Relaxed structures: Pm-3n Nb3Au(100) on Pm-3m CsHgF3(100)

4 cells of Nb3Au(100) on 5 of CsHgF3(100), with [001] along [012]; the film is strained by −1.8% and −1.8% in the plane and +1.5% along its normal. The learned potential PET-MAD placed the film on the substrate, for up to three pairs of terminations. DFT then relaxed up to 6 Å on each side of the interface, with the rest of the substrate held and the rest of the film rigid, and the same atoms of each slab alone.

The interface (20 Au, 25 Cs, 75 F, 25 Hg and 60 Nb atoms), relaxed in r2SCAN+rVV10:
205
Lattice="4.5725 9.145 0 -9.145 4.5725 0 0 0 48" pbc="T T F"
F -2.294 2.288 7.155
F -6.866 6.86 7.155
F -2.294 6.86 7.155
F 2.279 6.86 7.155
F -2.294 11.433 7.155
Cs -4.578 4.571 7.366
Cs -0.005 4.571 7.366
Cs -4.578 9.143 7.366
Cs -0.005 9.143 7.366
Cs 4.567 9.143 7.366
Hg -2.289 2.289 9.399
F -0.003 2.275 9.449
F -4.575 6.847 9.449
F -0.003 6.847 9.449
Hg -6.861 6.862 9.399
Hg -2.289 6.862 9.399
Hg 2.284 6.862 9.399
F -4.575 11.42 9.449
Hg -2.289 11.434 9.399
F -0.003 11.42 9.449
F -6.866 4.574 9.451
F -2.294 4.574 9.451
F 2.279 4.573 9.451
F -2.294 9.146 9.451
F 2.279 9.146 9.451
F -2.288 2.283 11.69
Cs -4.576 4.569 11.739
Cs -0.004 4.569 11.739
F -6.861 6.855 11.69
F -2.288 6.855 11.69
F 2.284 6.855 11.69
Cs -4.576 9.142 11.739
Cs -0.004 9.142 11.739
Cs 4.569 9.142 11.739
F -2.288 11.428 11.69
F -4.573 2.286 13.977
Hg -2.286 2.286 13.977
F 0 2.286 13.977
F -6.859 4.572 13.977
F -2.286 4.572 13.977
F 2.286 4.572 13.977
Hg -6.859 6.859 13.977
F -4.572 6.859 13.977
Hg -2.286 6.859 13.977
F 0 6.859 13.977
Hg 2.286 6.859 13.977
F -2.286 9.145 13.977
F 2.286 9.145 13.977
F -4.572 11.431 13.977
Hg -2.286 11.431 13.977
Cs 0 0 16.263
F -2.286 2.286 16.263
Cs -4.572 4.572 16.263
Cs 0 4.572 16.263
F -6.859 6.859 16.263
F -2.286 6.859 16.263
F 2.286 6.859 16.263
Cs -4.572 9.145 16.263
Cs 0 9.145 16.263
F -2.286 11.431 16.263
F -4.573 2.286 18.549
Hg -2.286 2.286 18.549
F 0 2.286 18.549
F -6.859 4.572 18.549
F -2.286 4.572 18.549
F 2.286 4.572 18.549
Hg -6.859 6.859 18.549
F -4.572 6.859 18.549
Hg -2.286 6.859 18.549
F 0 6.859 18.549
Hg 2.286 6.859 18.549
F -2.286 9.145 18.549
F 2.286 9.145 18.549
F -4.572 11.431 18.549
Hg -2.286 11.431 18.549
Cs 0 0 20.835
F -2.286 2.286 20.835
Cs -4.572 4.572 20.835
Cs 0 4.572 20.835
F -6.859 6.859 20.835
F -2.286 6.859 20.835
F 2.286 6.859 20.835
Cs -4.572 9.145 20.835
Cs 0 9.145 20.835
F -2.286 11.431 20.835
F -4.573 2.286 23.122
Hg -2.286 2.286 23.122
F 0 2.286 23.122
F -6.859 4.572 23.122
F -2.286 4.572 23.122
F 2.286 4.572 23.122
Hg -6.859 6.859 23.122
F -4.572 6.859 23.122
Hg -2.286 6.859 23.122
F 0 6.859 23.122
Hg 2.286 6.859 23.122
F -2.286 9.145 23.122
F 2.286 9.145 23.122
F -4.572 11.431 23.122
Hg -2.286 11.431 23.122
Cs -4.619 4.629 25.025
Cs -9.132 4.596 25.16
Cs -0.055 4.647 25.212
Cs -4.496 9.137 25.243
Cs -0.062 8.828 25.268
F -1.893 2.376 25.374
F -6.515 7 25.38
F -2.674 11.528 25.389
F -2.239 6.631 25.671
F 0.051 11.295 26.352
F 2.87 6.968 27.184
F -2.339 9.132 27.256
Hg -7.558 7.002 27.405
F 0.33 6.724 27.505
Hg -2.613 2.255 27.61
F -6.216 4.876 27.614
F -3.735 4.53 27.734
Hg -2.216 6.588 27.99
Hg -1.242 11.352 28.12
Hg -4.103 11.665 28.085
F -4.719 8.351 28.412
F 1.483 8.861 28.438
F -0.388 0.43 28.588
F -0.591 4.393 28.581
F 2.012 4.937 28.646
Nb 1.702 6.914 28.962
Nb -0.433 2.446 29.221
Nb -5.033 4.852 29.241
Nb -2.889 9.17 29.223
Nb 1.711 9.871 30.315
Nb -5.062 7.6 30.372
Nb -0.598 5.276 30.521
Au -2.888 3.559 30.622
Au -7.313 5.973 30.582
Au -0.585 8.126 30.575
Nb 4.055 8.81 30.585
Nb -2.751 12.158 30.616
Nb 1.791 4.273 30.686
Nb -2.887 6.502 30.729
Au -5.035 10.551 30.654
Nb -0.533 10.977 30.805
Nb 1.718 7.053 31.739
Nb -0.53 2.505 31.811
Nb -5.162 4.704 31.924
Nb -2.842 9.328 31.922
Nb -7.98 4.747 33.099
Nb -5.7 9.325 33.125
Au 2.848 9.392 33.092
Nb -3.456 2.467 33.249
Nb -2.258 4.737 33.169
Au 0.561 4.836 33.199
Au -4.094 7.024 33.21
Nb -6.924 7.08 33.249
Nb -1.213 7.052 33.223
Nb 0.04 9.278 33.177
Au -1.76 11.579 33.291
Nb -4.623 11.657 33.273
Nb -0.568 2.47 34.517
Nb -5.147 4.758 34.539
Nb 1.739 7.074 34.487
Nb -2.89 9.295 34.539
Au -2.876 3.6 35.823
Nb 1.69 4.173 35.823
Nb -0.581 5.311 35.822
Au -7.448 5.886 35.823
Nb -2.883 6.459 35.823
Nb -5.154 7.597 35.822
Au -0.589 8.173 35.823
Nb 3.976 8.746 35.823
Nb 1.705 9.884 35.822
Au -5.162 10.459 35.823
Nb -0.597 11.032 35.823
Nb -2.868 12.17 35.822
Nb -0.592 2.452 37.178
Nb -5.164 4.739 37.178
Nb 1.695 7.025 37.178
Nb -2.878 9.311 37.178
Au 0.554 4.737 38.38
Au -4.018 7.023 38.38
Au 2.841 9.309 38.38
Au -1.732 11.596 38.38
Nb -3.443 2.462 38.456
Nb -8.015 4.748 38.456
Nb -2.304 4.741 38.46
Nb -6.876 7.027 38.46
Nb -1.156 7.034 38.456
Nb -5.729 9.32 38.456
Nb -0.018 9.313 38.46
Nb -4.59 11.6 38.46
Nb -0.591 2.455 39.868
Nb -5.164 4.741 39.868
Nb 1.695 7.027 39.868
Nb -2.877 9.313 39.868
Nb 1.646 4.197 40.913
Nb -0.536 5.281 40.916
Nb -2.927 6.483 40.913
Nb -5.109 7.567 40.916
Nb 3.932 8.769 40.913
Nb 1.75 9.853 40.916
Nb -0.641 11.056 40.913
Nb -2.822 12.14 40.916
Au -2.875 3.598 41.055
Au -7.447 5.885 41.055
Au -0.589 8.171 41.055
Au -5.161 10.457 41.055

The strained slab of Pm-3n Nb3Au(100) alone (20 Au and 60 Nb atoms), relaxed in r2SCAN+rVV10:
80
Lattice="4.5725 9.145 0 -9.145 4.5725 0 0 0 25.6" pbc="T T F"
Nb -0.591 2.413 6.95
Nb -5.163 4.699 6.95
Nb 1.695 6.986 6.95
Nb -2.877 9.272 6.95
Au -2.877 3.556 7.929
Au -7.45 5.842 7.929
Au -0.591 8.128 7.929
Au -5.164 10.414 7.929
Nb 1.648 4.151 8.214
Nb -0.544 5.247 8.214
Nb -2.925 6.437 8.214
Nb -5.116 7.534 8.214
Nb 3.934 8.724 8.214
Nb 1.743 9.82 8.214
Nb -0.638 11.01 8.214
Nb -2.83 12.106 8.214
Nb -0.591 2.413 9.426
Nb -5.164 4.699 9.426
Nb 1.695 6.986 9.426
Nb -2.877 9.272 9.426
Nb -3.449 2.413 10.695
Nb -8.021 4.7 10.695
Nb -2.305 4.699 10.694
Nb -6.878 6.985 10.694
Nb -1.162 6.986 10.695
Nb -5.735 9.272 10.695
Nb -0.019 9.271 10.694
Nb -4.592 11.557 10.694
Au 0.553 4.699 10.818
Au -4.02 6.986 10.818
Au 2.839 9.272 10.818
Au -1.733 11.558 10.818
Nb -0.591 2.414 12.107
Nb -5.164 4.7 12.107
Nb 1.695 6.986 12.107
Nb -2.877 9.273 12.107
Au -2.878 3.557 13.378
Nb 1.687 4.13 13.378
Nb -0.583 5.269 13.376
Au -7.45 5.844 13.378
Nb -2.885 6.417 13.378
Nb -5.156 7.555 13.376
Au -0.591 8.13 13.378
Nb 3.974 8.703 13.378
Nb 1.703 9.841 13.376
Au -5.164 10.416 13.378
Nb -0.599 10.989 13.378
Nb -2.87 12.127 13.376
Nb -0.594 2.41 14.732
Nb -5.166 4.696 14.732
Nb 1.693 6.982 14.732
Nb -2.88 9.268 14.732
Au 0.552 4.694 15.934
Au -4.02 6.981 15.934
Au 2.838 9.267 15.934
Au -1.734 11.553 15.934
Nb -3.445 2.419 16.01
Nb -8.017 4.705 16.01
Nb -2.306 4.698 16.014
Nb -6.878 6.984 16.014
Nb -1.158 6.992 16.01
Nb -5.731 9.278 16.01
Nb -0.02 9.271 16.014
Nb -4.592 11.557 16.014
Nb -0.593 2.412 17.423
Nb -5.166 4.698 17.423
Nb 1.693 6.984 17.423
Nb -2.879 9.271 17.423
Nb 1.644 4.154 18.468
Nb -0.538 5.238 18.47
Nb -2.929 6.44 18.468
Nb -5.111 7.524 18.47
Nb 3.93 8.727 18.468
Nb 1.748 9.811 18.47
Nb -0.643 11.013 18.468
Nb -2.824 12.097 18.47
Au -2.877 3.556 18.61
Au -7.449 5.842 18.61
Au -0.591 8.128 18.61
Au -5.163 10.414 18.61

The interface (20 Au, 25 Cs, 75 F, 25 Hg and 60 Nb atoms), relaxed in r2SCAN+rVV10:
205
Lattice="4.5725 9.145 0 -9.145 4.5725 0 0 0 48" pbc="T T F"
F -2.294 2.288 6.804
F -6.866 6.86 6.804
F -2.294 6.86 6.804
F 2.279 6.86 6.804
F -2.294 11.433 6.804
Cs -4.578 4.571 7.015
Cs -0.005 4.571 7.015
Cs -4.578 9.143 7.015
Cs -0.005 9.143 7.015
Cs 4.567 9.143 7.015
Hg -2.289 2.289 9.047
Hg -6.861 6.862 9.047
Hg -2.289 6.862 9.047
Hg 2.284 6.862 9.047
Hg -2.289 11.434 9.047
F -0.003 2.275 9.098
F -6.866 4.574 9.099
F -2.294 4.574 9.099
F 2.279 4.573 9.099
F -4.575 6.847 9.098
F -0.003 6.847 9.098
F -2.294 9.146 9.099
F 2.279 9.146 9.099
F -4.575 11.42 9.098
F -0.003 11.42 9.098
F -2.288 2.283 11.338
F -6.861 6.855 11.338
F -2.288 6.855 11.338
F 2.284 6.855 11.338
F -2.288 11.428 11.338
Cs -4.576 4.569 11.388
Cs -0.004 4.569 11.388
Cs -4.576 9.142 11.388
Cs -0.004 9.142 11.388
Cs 4.569 9.142 11.388
F -4.573 2.286 13.625
Hg -2.286 2.286 13.625
F 0 2.286 13.625
F -6.859 4.572 13.625
F -2.286 4.572 13.625
F 2.286 4.572 13.625
Hg -6.859 6.859 13.625
F -4.572 6.859 13.625
Hg -2.286 6.859 13.625
F 0 6.859 13.625
Hg 2.286 6.859 13.625
F -2.286 9.145 13.625
F 2.286 9.145 13.625
F -4.572 11.431 13.625
Hg -2.286 11.431 13.625
Cs 0 0 15.911
F -2.286 2.286 15.911
Cs -4.572 4.572 15.911
Cs 0 4.572 15.911
F -6.859 6.859 15.911
F -2.286 6.859 15.911
F 2.286 6.859 15.911
Cs -4.572 9.145 15.911
Cs 0 9.145 15.911
F -2.286 11.431 15.911
F -4.573 2.286 18.198
Hg -2.286 2.286 18.198
F 0 2.286 18.198
F -6.859 4.572 18.198
F -2.286 4.572 18.198
F 2.286 4.572 18.198
Hg -6.859 6.859 18.198
F -4.572 6.859 18.198
Hg -2.286 6.859 18.198
F 0 6.859 18.198
Hg 2.286 6.859 18.198
F -2.286 9.145 18.198
F 2.286 9.145 18.198
F -4.572 11.431 18.198
Hg -2.286 11.431 18.198
Cs 0 0 20.484
F -2.286 2.286 20.484
Cs -4.572 4.572 20.484
Cs 0 4.572 20.484
F -6.859 6.859 20.484
F -2.286 6.859 20.484
F 2.286 6.859 20.484
Cs -4.572 9.145 20.484
Cs 0 9.145 20.484
F -2.286 11.431 20.484
F -4.573 2.286 22.77
Hg -2.286 2.286 22.77
F 0 2.286 22.77
F -6.859 4.572 22.77
F -2.286 4.572 22.77
F 2.286 4.572 22.77
Hg -6.859 6.859 22.77
F -4.572 6.859 22.77
Hg -2.286 6.859 22.77
F 0 6.859 22.77
Hg 2.286 6.859 22.77
F -2.286 9.145 22.77
F 2.286 9.145 22.77
F -4.572 11.431 22.77
Hg -2.286 11.431 22.77
Cs -4.634 4.566 24.821
Cs 0.052 4.559 24.761
Cs 4.498 9.146 24.822
F -2.508 6.698 24.993
F 2.575 6.737 25.024
Cs -4.371 9.071 25.022
F -2.389 11.23 24.992
F -2.354 2.191 25.054
F -6.734 7.101 25.096
Cs -0.213 9.248 25.082
F -6.999 4.47 26.449
F -0.039 6.762 26.476
Hg -2.306 3.103 27.156
Hg 2.314 6.879 27.2
Hg -6.602 6.699 27.341
F 0.003 2.202 27.948
F -4.461 4.719 27.983
F 0.961 4.663 28.039
Hg -1.427 6.067 28.026
F -2.144 9.039 27.959
F -0.243 11.039 28.031
F 4.147 8.882 28.078
Hg -2.866 12.228 28.072
F -4.411 7.54 28.759
F 2.13 9.841 28.949
Nb 0.931 3.288 29.632
Nb -4.848 3.36 29.628
Nb -1.451 10.231 29.611
Nb -0.394 1.111 29.727
Nb 1.913 5.664 29.731
Nb 3.021 7.954 29.718
Au -1.993 3.504 29.811
Au -6.671 5.575 29.845
Nb -3.805 5.695 29.778
Nb -2.604 8.008 29.802
Au -4.347 10.35 29.759
Au 0.202 7.9 29.894
Nb -5.476 7.996 30.811
Nb 1.304 10.319 30.939
Nb -0.945 5.687 31.016
Nb -3.256 12.551 30.976
Au -1.018 11.441 32.249
Nb -0.9 2.83 32.272
Nb -3.259 3.88 32.288
Au 1.393 4.459 32.252
Nb -5.452 5.164 32.303
Nb -7.817 6.204 32.321
Nb 1.371 7.317 32.347
Nb -0.903 8.621 32.335
Au 3.583 9.113 32.306
Nb -3.244 9.599 32.266
Nb -5.508 10.822 32.289
Au -3.153 6.777 32.352
Nb -5.502 7.939 33.547
Nb -0.891 5.646 33.608
Nb 1.321 10.247 33.588
Nb -3.245 12.532 33.6
Nb -0.359 1.076 34.912
Nb -4.932 3.363 34.912
Au -2.072 3.368 34.911
Nb 0.789 3.377 34.912
Nb 1.927 5.649 34.912
Au -6.645 5.654 34.911
Nb -3.783 5.663 34.912
Nb -2.646 7.935 34.912
Au 0.214 7.94 34.911
Nb 3.076 7.95 34.912
Au -4.359 10.227 34.911
Nb -1.497 10.236 34.912
Nb -0.93 5.655 36.233
Nb -5.503 7.941 36.233
Nb 1.356 10.228 36.233
Nb -3.216 12.514 36.233
Au 1.357 4.508 37.503
Au -3.215 6.795 37.503
Au 3.644 9.081 37.503
Au -0.929 11.367 37.503
Nb -0.937 2.797 37.569
Nb -3.206 3.932 37.571
Nb -5.51 5.083 37.569
Nb -7.778 6.218 37.571
Nb 1.349 7.369 37.569
Nb -0.92 8.505 37.571
Nb -3.224 9.655 37.569
Nb -5.492 10.791 37.571
Nb -0.93 5.646 38.88
Nb -5.503 7.932 38.88
Nb 1.356 10.218 38.88
Nb -3.217 12.504 38.88
Nb -0.369 1.047 40.085
Nb -4.942 3.333 40.085
Nb 0.802 3.398 40.081
Nb 1.917 5.62 40.085
Nb -3.771 5.684 40.081
Nb -2.655 7.906 40.085
Nb 3.088 7.97 40.081
Nb -1.484 10.257 40.081
Au -2.073 3.352 40.279
Au -6.645 5.639 40.279
Au 0.213 7.925 40.279
Au -4.359 10.211 40.279
Nb -0.94 5.639 41.32
Nb -5.512 7.926 41.32
Nb 1.346 10.212 41.32
Nb -3.226 12.498 41.32

The strained slab of Pm-3n Nb3Au(100) alone (20 Au and 60 Nb atoms), relaxed in r2SCAN+rVV10:
80
Lattice="4.5725 9.145 0 -9.145 4.5725 0 0 0 25.6" pbc="T T F"
Au -2.158 3.322 6.973
Au -6.731 5.608 6.973
Au 0.128 7.894 6.973
Au -4.444 10.18 6.973
Nb -0.444 1.033 7.14
Nb -5.017 3.319 7.14
Nb 0.702 3.325 7.14
Nb -3.871 5.611 7.14
Nb 1.842 5.605 7.14
Nb -2.731 7.892 7.14
Nb 2.988 7.897 7.14
Nb -1.585 10.184 7.14
Nb -1.015 5.608 8.18
Nb -5.588 7.894 8.18
Nb 1.271 10.18 8.18
Nb -3.301 12.467 8.18
Nb -0.998 2.742 9.587
Nb -3.319 3.903 9.586
Nb -5.571 5.028 9.587
Nb -7.891 6.189 9.586
Nb 1.288 7.314 9.587
Nb -1.033 8.476 9.586
Nb -3.284 9.601 9.587
Nb -5.605 10.762 9.586
Au 1.271 4.466 9.659
Au -3.301 6.752 9.659
Au 3.558 9.038 9.659
Au -1.015 11.324 9.659
Nb -1.016 5.608 10.909
Nb -5.588 7.894 10.909
Nb 1.271 10.181 10.909
Nb -3.302 12.467 10.909
Nb -0.447 1.03 12.213
Nb -5.019 3.317 12.213
Au -2.16 3.322 12.213
Nb 0.702 3.331 12.213
Au -6.733 5.608 12.213
Nb -3.871 5.617 12.213
Nb 1.839 5.603 12.213
Nb -2.733 7.889 12.213
Au 0.126 7.894 12.213
Nb 2.988 7.904 12.213
Au -4.446 10.181 12.213
Nb -1.585 10.19 12.213
Nb -1.018 5.609 13.534
Nb -5.59 7.895 13.534
Nb 1.269 10.182 13.534
Nb -3.304 12.468 13.534
Au 1.27 4.462 14.804
Au -3.303 6.749 14.804
Au 3.556 9.035 14.804
Au -1.017 11.321 14.804
Nb -1.025 2.751 14.87
Nb -3.294 3.886 14.872
Nb -5.598 5.037 14.87
Nb -7.866 6.173 14.872
Nb 1.261 7.323 14.87
Nb -1.007 8.459 14.872
Nb -3.311 9.61 14.87
Nb -5.58 10.745 14.872
Nb -1.018 5.599 16.181
Nb -5.591 7.886 16.181
Nb 1.268 10.172 16.181
Nb -3.304 12.458 16.181
Nb -0.457 1.001 17.386
Nb -5.029 3.287 17.386
Nb 0.714 3.352 17.382
Nb -3.858 5.638 17.382
Nb 1.83 5.574 17.386
Nb -2.743 7.86 17.386
Nb 3 7.924 17.382
Nb -1.572 10.21 17.382
Au -2.161 3.306 17.581
Au -6.733 5.593 17.581
Au 0.126 7.879 17.581
Au -4.447 10.165 17.581
Nb -1.028 5.593 18.621
Nb -5.6 7.88 18.621
Nb 1.259 10.166 18.621
Nb -3.314 12.452 18.621
